Relaxed structures from a DFT study of the gas-phase oxidative addition Ir(acac)(cod) + HCl → IrH(acac)(cod)Cl; acac: acetylacetonate, cod: 1,5-cyclooctadiene

They can include metastable forms and fragments. Learned potentials proposed many of the starting structures.

A free molecule (13 C, 1 Cl, 20 H, 1 Ir and 2 O atoms, singlet), relaxed in ωB97X-D3(BJ):
37
pbc="F F F"
Ir -0.187 -0.781 0.231
C 3.661 1.001 -1.026
H 4.17 1.083 -1.995
H 4.289 0.413 -0.338
H 3.531 2 -0.584
C 2.318 0.317 -1.13
O 1.601 0.398 -0.091
C 1.977 -0.334 -2.332
H 2.71 -0.307 -3.137
C 0.763 -0.977 -2.599
C 0.521 -1.566 -3.967
H -0.446 -1.21 -4.352
H 1.319 -1.318 -4.679
H 0.452 -2.66 -3.865
O -0.216 -1.129 -1.795
C 0.218 -0.109 2.214
H 1.181 -0.555 2.484
C -0.904 -0.952 2.261
H -0.723 -1.986 2.568
C -2.328 -0.43 2.435
H -2.901 -1.156 3.029
H -2.297 0.493 3.034
C -3.046 -0.188 1.095
H -3.575 -1.106 0.797
H -3.816 0.597 1.199
C -2.096 0.174 -0.031
H -2.44 -0.094 -1.035
C -1.098 1.161 0.06
H -0.729 1.576 -0.883
C -0.871 2.015 1.302
H -1.834 2.175 1.811
H -0.53 3.012 0.987
C 0.168 1.406 2.263
H 1.167 1.767 1.985
H -0.016 1.738 3.3
Cl 1.288 -2.585 0.497
H -1.28 -1.885 0.287
